Relaxed structures from a DFT study of these cases:
- H2 adsorbed on bare CoSi2(111), ending in a Si-Co-Si trilayer
- the reaction H2 → H* + H* on bare CoSi2(111), ending in a Si-Co-Si trilayer

They can include metastable forms and reference structures, such as a clean host or a free molecule. Learned potentials proposed many of the starting structures, and made any amorphous part.

A slab (Co27H2Si54), relaxed in r2SCAN+rVV10 with the first 27 atoms held:
83
Lattice="11.2586 0 0 -5.6293 9.7502 0 0 0 22.5" pbc="T T F"
Si 0 0 6
Si 3.753 0 6
Si 7.506 0 6
Si -1.876 3.25 6
Si 1.876 3.25 6
Si 5.629 3.25 6
Si -3.753 6.5 6
Si 0 6.5 6
Si 3.753 6.5 6
Co 0 2.167 6.766
Co 3.753 2.167 6.766
Co 7.506 2.167 6.766
Co -1.876 5.417 6.766
Co 1.876 5.417 6.766
Co 5.629 5.417 6.766
Co -3.753 8.667 6.766
Co 0 8.667 6.766
Co 3.753 8.667 6.766
Si 1.876 1.083 7.532
Si 5.629 1.083 7.532
Si 9.382 1.083 7.532
Si 0 4.333 7.532
Si 3.753 4.333 7.532
Si 7.506 4.333 7.532
Si -1.876 7.584 7.532
Si 1.876 7.584 7.532
Si 5.629 7.584 7.532
Si 0.006 2.163 9.041
Si 3.759 2.163 9.041
Si 7.511 2.162 9.041
Si -1.871 5.413 9.042
Si 1.883 5.413 9.041
Si 5.635 5.414 9.041
Si -3.746 8.665 9.041
Si 0.006 8.663 9.042
Si 3.759 8.664 9.042
Co 1.883 1.081 9.844
Co 5.635 1.078 9.844
Co 9.388 1.08 9.843
Co 0.006 4.33 9.843
Co 3.76 4.329 9.844
Co 7.511 4.329 9.844
Co -1.871 7.58 9.844
Co 1.883 7.579 9.843
Co 5.637 7.581 9.843
Si -1.871 3.246 10.635
Si 1.883 3.247 10.636
Si 5.635 3.246 10.635
Si -3.747 6.496 10.635
Si 0.006 6.497 10.634
Si 3.76 6.496 10.633
Si -5.623 9.747 10.636
Si -1.871 9.746 10.636
Si 1.882 9.747 10.635
Si 1.888 1.076 12.139
Si 5.641 1.076 12.14
Si 9.394 1.076 12.139
Si 0.012 4.326 12.139
Si 3.765 4.326 12.139
Si 7.517 4.326 12.14
Si -1.865 7.577 12.14
Si 1.888 7.577 12.139
Si 5.641 7.577 12.139
Co -1.866 3.244 12.931
Co 1.887 3.244 12.932
Co 5.639 3.244 12.931
Co -3.743 6.494 12.931
Co 0.011 6.494 12.929
Co 3.763 6.494 12.927
Co -5.619 9.744 12.932
Co -1.866 9.744 12.932
Co 1.887 9.744 12.931
Si 0.007 2.163 13.589
Si 3.76 2.163 13.589
Si 7.513 2.162 13.588
Si -1.869 5.412 13.587
Si 1.884 5.412 13.587
Si 5.636 5.413 13.588
Si -3.746 8.663 13.589
Si 0.007 8.662 13.59
Si 3.761 8.663 13.586
H 2.329 7.379 16.343
H 2.332 7.446 17.083

A slab (Co27H2Si54), relaxed in r2SCAN+rVV10 with the first 27 atoms held:
83
Lattice="11.2586 0 0 -5.6293 9.7502 0 0 0 22.5" pbc="T T F"
Si 0 0 6
Si 3.753 0 6
Si 7.506 0 6
Si -1.876 3.25 6
Si 1.876 3.25 6
Si 5.629 3.25 6
Si -3.753 6.5 6
Si 0 6.5 6
Si 3.753 6.5 6
Co 0 2.167 6.766
Co 3.753 2.167 6.766
Co 7.506 2.167 6.766
Co -1.876 5.417 6.766
Co 1.876 5.417 6.766
Co 5.629 5.417 6.766
Co -3.753 8.667 6.766
Co 0 8.667 6.766
Co 3.753 8.667 6.766
Si 1.876 1.083 7.532
Si 5.629 1.083 7.532
Si 9.382 1.083 7.532
Si 0 4.333 7.532
Si 3.753 4.333 7.532
Si 7.506 4.333 7.532
Si -1.876 7.584 7.532
Si 1.876 7.584 7.532
Si 5.629 7.584 7.532
Si 0.004 2.164 9.042
Si 3.758 2.164 9.042
Si 7.511 2.164 9.041
Si -1.872 5.413 9.041
Si 1.882 5.413 9.042
Si 5.635 5.413 9.041
Si -3.748 8.664 9.042
Si 0.005 8.664 9.042
Si 3.758 8.664 9.041
Co 1.881 1.081 9.843
Co 5.635 1.081 9.844
Co 9.387 1.081 9.844
Co 0.005 4.33 9.844
Co 3.758 4.33 9.844
Co 7.511 4.33 9.844
Co -1.872 7.58 9.843
Co 1.882 7.581 9.844
Co 5.634 7.58 9.844
Si -1.872 3.247 10.637
Si 1.881 3.247 10.635
Si 5.634 3.248 10.637
Si -3.749 6.497 10.636
Si 0.005 6.497 10.634
Si 3.757 6.497 10.635
Si -5.625 9.747 10.634
Si -1.872 9.748 10.632
Si 1.881 9.748 10.635
Si 1.886 1.077 12.139
Si 5.64 1.078 12.139
Si 9.392 1.078 12.139
Si 0.01 4.327 12.139
Si 3.763 4.327 12.14
Si 7.516 4.327 12.139
Si -1.867 7.577 12.139
Si 1.887 7.577 12.139
Si 5.639 7.577 12.138
Co -1.868 3.245 12.932
Co 1.885 3.245 12.93
Co 5.638 3.245 12.933
Co -3.744 6.494 12.931
Co 0.008 6.495 12.929
Co 3.761 6.495 12.931
Co -5.621 9.745 12.929
Co -1.868 9.745 12.926
Co 1.885 9.745 12.931
Si 0.005 2.163 13.588
Si 3.759 2.162 13.588
Si 7.512 2.163 13.589
Si -1.871 5.414 13.59
Si 1.882 5.414 13.587
Si 5.635 5.414 13.589
Si -3.748 8.662 13.583
Si 0.006 8.663 13.582
Si 3.758 8.663 13.588
H -1.831 8.952 16.624
H -1.786 8.803 17.351

A slab (Co27H2Si54), relaxed in r2SCAN+rVV10 with the first 27 atoms held:
83
Lattice="11.2586 0 0 -5.6293 9.7502 0 0 0 22.5" pbc="T T F"
Si 0 0 6
Si 3.753 0 6
Si 7.506 0 6
Si -1.876 3.25 6
Si 1.876 3.25 6
Si 5.629 3.25 6
Si -3.753 6.5 6
Si 0 6.5 6
Si 3.753 6.5 6
Co 0 2.167 6.766
Co 3.753 2.167 6.766
Co 7.506 2.167 6.766
Co -1.876 5.417 6.766
Co 1.876 5.417 6.766
Co 5.629 5.417 6.766
Co -3.753 8.667 6.766
Co 0 8.667 6.766
Co 3.753 8.667 6.766
Si 1.876 1.083 7.532
Si 5.629 1.083 7.532
Si 9.382 1.083 7.532
Si 0 4.333 7.532
Si 3.753 4.333 7.532
Si 7.506 4.333 7.532
Si -1.876 7.584 7.532
Si 1.876 7.584 7.532
Si 5.629 7.584 7.532
Si -0.013 2.148 9.05
Si 7.508 2.164 9.029
Si -1.874 5.415 9.037
Si 1.886 5.438 9.05
Si 5.632 5.42 9.035
Si -3.754 8.662 9.036
Si 0.004 8.666 9.029
Si 3.757 8.664 9.027
Si 3.775 2.154 9.053
Co 1.88 1.074 9.838
Co 0.007 4.329 9.825
Co 3.762 4.335 9.838
Co 7.507 4.329 9.829
Co -1.872 7.585 9.829
Co 5.626 7.585 9.839
Co 5.66 1.066 9.885
Co 9.36 1.062 9.869
Co 1.884 7.613 9.869
Si -1.873 3.246 10.617
Si 1.883 3.246 10.618
Si 5.635 3.248 10.638
Si -3.752 6.5 10.616
Si 0.005 6.499 10.617
Si 3.755 6.501 10.646
Si -5.629 9.748 10.646
Si -1.872 9.747 10.638
Si 1.882 9.747 10.717
Si 1.89 1.069 12.136
Si 0.015 4.325 12.12
Si 3.772 4.329 12.136
Si 7.514 4.366 12.106
Si -1.901 7.56 12.106
Si 5.639 7.578 12.126
Si 5.661 1.065 12.189
Si 9.366 1.069 12.161
Si 1.88 7.604 12.161
Co 0 0.008 12.944
Co 1.891 3.241 12.909
Co 5.65 3.242 12.931
Co -1.873 3.253 12.899
Co 0 6.495 12.899
Co 3.746 6.496 12.944
Co 7.501 6.503 12.917
Co -1.859 9.736 12.931
Co 1.901 9.736 13.247
Si 0.01 2.185 13.571
Si 3.755 2.165 13.58
Si 7.533 2.271 13.599
Si -1.878 5.417 13.574
Si 1.866 5.399 13.571
Si 5.63 5.417 13.597
Si -0.077 8.591 13.599
Si 3.844 8.614 13.62
Si -3.753 8.666 13.597
H 7.807 0.883 14.506
H 1.264 9.044 14.504

A slab (Co27H2Si54), relaxed in r2SCAN+rVV10 with the first 27 atoms held:
83
Lattice="11.2586 0 0 -5.6293 9.7502 0 0 0 22.5" pbc="T T F"
Si 0 0 6
Si 3.753 0 6
Si 7.506 0 6
Si -1.876 3.25 6
Si 1.876 3.25 6
Si 5.629 3.25 6
Si -3.753 6.5 6
Si 0 6.5 6
Si 3.753 6.5 6
Co 0 2.167 6.766
Co 3.753 2.167 6.766
Co 7.506 2.167 6.766
Co -1.876 5.417 6.766
Co 1.876 5.417 6.766
Co 5.629 5.417 6.766
Co -3.753 8.667 6.766
Co 0 8.667 6.766
Co 3.753 8.667 6.766
Si 1.876 1.083 7.532
Si 5.629 1.083 7.532
Si 9.382 1.083 7.532
Si 0 4.333 7.532
Si 3.753 4.333 7.532
Si 7.506 4.333 7.532
Si -1.876 7.584 7.532
Si 1.876 7.584 7.532
Si 5.629 7.584 7.532
Si 0.005 2.163 9.04
Si 3.759 2.163 9.04
Si 7.511 2.163 9.04
Si -1.871 5.414 9.041
Si 1.882 5.414 9.04
Si 5.634 5.413 9.041
Si -3.747 8.663 9.04
Si 0.006 8.664 9.041
Si 3.759 8.663 9.04
Co 1.881 1.08 9.845
Co 5.634 1.081 9.845
Co 9.387 1.08 9.845
Co 0.005 4.331 9.845
Co 3.758 4.33 9.844
Co 7.51 4.33 9.845
Co -1.871 7.581 9.844
Co 1.882 7.581 9.845
Co 5.634 7.58 9.844
Si -1.872 3.247 10.638
Si 1.881 3.247 10.637
Si 5.634 3.248 10.64
Si -3.748 6.497 10.638
Si 0.005 6.498 10.638
Si 3.758 6.497 10.638
Si -5.625 9.747 10.638
Si -1.872 9.748 10.639
Si 1.881 9.748 10.639
Si 1.888 1.077 12.14
Si 5.64 1.077 12.141
Si 9.393 1.077 12.14
Si 0.011 4.327 12.14
Si 3.764 4.327 12.14
Si 7.517 4.327 12.14
Si -1.866 7.577 12.14
Si 1.888 7.577 12.14
Si 5.641 7.577 12.14
Co -1.867 3.245 12.932
Co 1.886 3.244 12.932
Co 5.64 3.245 12.935
Co -3.743 6.493 12.932
Co 0.01 6.495 12.932
Co 3.763 6.495 12.933
Co -5.619 9.745 12.933
Co -1.868 9.745 12.934
Co 1.886 9.744 12.934
Si 0.005 2.163 13.591
Si 3.76 2.163 13.592
Si 7.513 2.162 13.591
Si -1.87 5.413 13.592
Si 1.884 5.413 13.59
Si 5.635 5.414 13.592
Si -3.747 8.661 13.591
Si 0.006 8.663 13.591
Si 3.76 8.663 13.591
H 7.156 4.092 16.484
H 7.608 4.512 16.899

A slab (Co27H2Si54), relaxed in r2SCAN+rVV10 with the first 27 atoms held:
83
Lattice="11.2586 0 0 -5.6293 9.7502 0 0 0 22.5" pbc="T T F"
Si 0 0 6
Si 3.753 0 6
Si 7.506 0 6
Si -1.876 3.25 6
Si 1.876 3.25 6
Si 5.629 3.25 6
Si -3.753 6.5 6
Si 0 6.5 6
Si 3.753 6.5 6
Co 0 2.167 6.766
Co 3.753 2.167 6.766
Co 7.506 2.167 6.766
Co -1.876 5.417 6.766
Co 1.876 5.417 6.766
Co 5.629 5.417 6.766
Co -3.753 8.667 6.766
Co 0 8.667 6.766
Co 3.753 8.667 6.766
Si 1.876 1.083 7.532
Si 5.629 1.083 7.532
Si 9.382 1.083 7.532
Si 0 4.333 7.532
Si 3.753 4.333 7.532
Si 7.506 4.333 7.532
Si -1.876 7.584 7.532
Si 1.876 7.584 7.532
Si 5.629 7.584 7.532
Si 0.005 2.163 9.042
Si 3.759 2.163 9.042
Si 7.511 2.164 9.041
Si -1.873 5.414 9.042
Si 1.882 5.414 9.043
Si 5.635 5.414 9.041
Si -3.748 8.663 9.041
Si 0.004 8.665 9.042
Si 3.759 8.664 9.042
Co 1.882 1.08 9.844
Co 5.634 1.081 9.845
Co 9.387 1.081 9.843
Co 0.004 4.331 9.843
Co 3.759 4.33 9.844
Co 7.51 4.33 9.844
Co -1.873 7.581 9.844
Co 1.882 7.582 9.844
Co 5.635 7.58 9.844
Si -1.873 3.247 10.634
Si 1.881 3.247 10.631
Si 5.634 3.247 10.637
Si -3.748 6.497 10.637
Si 0.004 6.498 10.63
Si 3.758 6.497 10.634
Si -5.624 9.747 10.634
Si -1.871 9.748 10.636
Si 1.881 9.748 10.635
Si 1.887 1.077 12.139
Si 5.641 1.077 12.14
Si 9.393 1.078 12.138
Si 0.01 4.327 12.138
Si 3.765 4.328 12.139
Si 7.516 4.327 12.138
Si -1.867 7.577 12.14
Si 1.887 7.578 12.139
Si 5.64 7.577 12.139
Co -1.868 3.245 12.929
Co 1.885 3.245 12.928
Co 5.639 3.246 12.933
Co -3.744 6.493 12.934
Co 0.009 6.494 12.925
Co 3.762 6.496 12.931
Co -5.619 9.745 12.928
Co -1.868 9.745 12.932
Co 1.887 9.744 12.931
Si 0.004 2.163 13.586
Si 3.76 2.164 13.587
Si 7.512 2.162 13.588
Si -1.87 5.413 13.587
Si 1.883 5.414 13.581
Si 5.635 5.414 13.59
Si -3.747 8.662 13.587
Si 0.008 8.663 13.586
Si 3.761 8.665 13.585
H 0.207 6.091 16.844
H 0.139 5.672 17.453

A slab (Co27H2Si54), relaxed in r2SCAN+rVV10 with the first 27 atoms held:
83
Lattice="11.2586 0 0 -5.6293 9.7502 0 0 0 22.5" pbc="T T F"
Si 0 0 6
Si 3.753 0 6
Si 7.506 0 6
Si -1.876 3.25 6
Si 1.876 3.25 6
Si 5.629 3.25 6
Si -3.753 6.5 6
Si 0 6.5 6
Si 3.753 6.5 6
Co 0 2.167 6.766
Co 3.753 2.167 6.766
Co 7.506 2.167 6.766
Co -1.876 5.417 6.766
Co 1.876 5.417 6.766
Co 5.629 5.417 6.766
Co -3.753 8.667 6.766
Co 0 8.667 6.766
Co 3.753 8.667 6.766
Si 1.876 1.083 7.532
Si 5.629 1.083 7.532
Si 9.382 1.083 7.532
Si 0 4.333 7.532
Si 3.753 4.333 7.532
Si 7.506 4.333 7.532
Si -1.876 7.584 7.532
Si 1.876 7.584 7.532
Si 5.629 7.584 7.532
Si 0.005 2.163 9.04
Si 3.758 2.163 9.04
Si 7.511 2.164 9.039
Si -1.871 5.414 9.04
Si 1.882 5.414 9.041
Si 5.635 5.413 9.04
Si -3.748 8.663 9.039
Si 0.005 8.664 9.041
Si 3.759 8.663 9.04
Co 1.881 1.08 9.845
Co 5.634 1.081 9.845
Co 9.387 1.08 9.845
Co 0.004 4.33 9.845
Co 3.758 4.33 9.844
Co 7.511 4.33 9.845
Co -1.872 7.581 9.844
Co 1.882 7.581 9.845
Co 5.635 7.58 9.844
Si -1.873 3.247 10.64
Si 1.881 3.247 10.637
Si 5.634 3.248 10.64
Si -3.748 6.497 10.64
Si 0.004 6.498 10.635
Si 3.758 6.497 10.638
Si -5.625 9.747 10.639
Si -1.872 9.748 10.638
Si 1.881 9.748 10.64
Si 1.887 1.077 12.14
Si 5.64 1.077 12.141
Si 9.393 1.077 12.141
Si 0.01 4.327 12.141
Si 3.764 4.327 12.14
Si 7.516 4.327 12.14
Si -1.866 7.577 12.14
Si 1.888 7.578 12.14
Si 5.641 7.577 12.14
Co -1.867 3.245 12.935
Co 1.885 3.244 12.932
Co 5.639 3.245 12.935
Co -3.743 6.493 12.935
Co 0.009 6.495 12.929
Co 3.762 6.495 12.932
Co -5.62 9.745 12.933
Co -1.868 9.744 12.933
Co 1.886 9.744 12.934
Si 0.005 2.163 13.592
Si 3.759 2.163 13.592
Si 7.512 2.162 13.593
Si -1.87 5.413 13.592
Si 1.883 5.413 13.588
Si 5.635 5.413 13.593
Si -3.747 8.662 13.592
Si 0.006 8.663 13.59
Si 3.759 8.663 13.592
H 0.295 6.49 16.684
H 0.353 6.464 17.424

A slab (Co27H2Si54), relaxed in r2SCAN+rVV10 with the first 27 atoms held:
83
Lattice="11.2586 0 0 -5.6293 9.7502 0 0 0 22.5" pbc="T T F"
Si 0 0 6
Si 3.753 0 6
Si 7.506 0 6
Si -1.876 3.25 6
Si 1.876 3.25 6
Si 5.629 3.25 6
Si -3.753 6.5 6
Si 0 6.5 6
Si 3.753 6.5 6
Co 0 2.167 6.766
Co 3.753 2.167 6.766
Co 7.506 2.167 6.766
Co -1.876 5.417 6.766
Co 1.876 5.417 6.766
Co 5.629 5.417 6.766
Co -3.753 8.667 6.766
Co 0 8.667 6.766
Co 3.753 8.667 6.766
Si 1.876 1.083 7.532
Si 5.629 1.083 7.532
Si 9.382 1.083 7.532
Si 0 4.333 7.532
Si 3.753 4.333 7.532
Si 7.506 4.333 7.532
Si -1.876 7.584 7.532
Si 1.876 7.584 7.532
Si 5.629 7.584 7.532
Si 0.004 2.163 9.043
Si 3.758 2.163 9.043
Si 7.51 2.164 9.042
Si -1.873 5.414 9.042
Si 1.881 5.414 9.043
Si 5.635 5.414 9.042
Si -3.749 8.663 9.042
Si 0.004 8.665 9.043
Si 3.758 8.664 9.043
Co 1.881 1.08 9.843
Co 5.634 1.081 9.844
Co 9.387 1.08 9.843
Co 0.004 4.331 9.843
Co 3.759 4.33 9.843
Co 7.51 4.33 9.843
Co -1.873 7.581 9.843
Co 1.881 7.581 9.843
Co 5.634 7.58 9.843
Si -1.873 3.247 10.633
Si 1.881 3.247 10.629
Si 5.634 3.247 10.635
Si -3.748 6.497 10.634
Si 0.004 6.498 10.63
Si 3.758 6.497 10.631
Si -5.625 9.747 10.632
Si -1.872 9.747 10.632
Si 1.881 9.748 10.633
Si 1.886 1.077 12.138
Si 5.639 1.077 12.139
Si 9.391 1.078 12.138
Si 0.009 4.327 12.139
Si 3.763 4.327 12.138
Si 7.515 4.327 12.137
Si -1.867 7.577 12.137
Si 1.886 7.578 12.138
Si 5.639 7.577 12.138
Co -1.869 3.245 12.929
Co 1.884 3.245 12.924
Co 5.638 3.245 12.932
Co -3.745 6.494 12.931
Co 0.008 6.495 12.926
Co 3.761 6.495 12.927
Co -5.621 9.745 12.928
Co -1.869 9.744 12.929
Co 1.885 9.745 12.929
Si 0.005 2.163 13.582
Si 3.758 2.163 13.584
Si 7.511 2.162 13.587
Si -1.872 5.414 13.585
Si 1.882 5.413 13.582
Si 5.634 5.413 13.585
Si -3.748 8.662 13.585
Si 0.006 8.663 13.583
Si 3.758 8.663 13.584
H 5.996 7.213 18.275
H 5.454 7.717 18.323
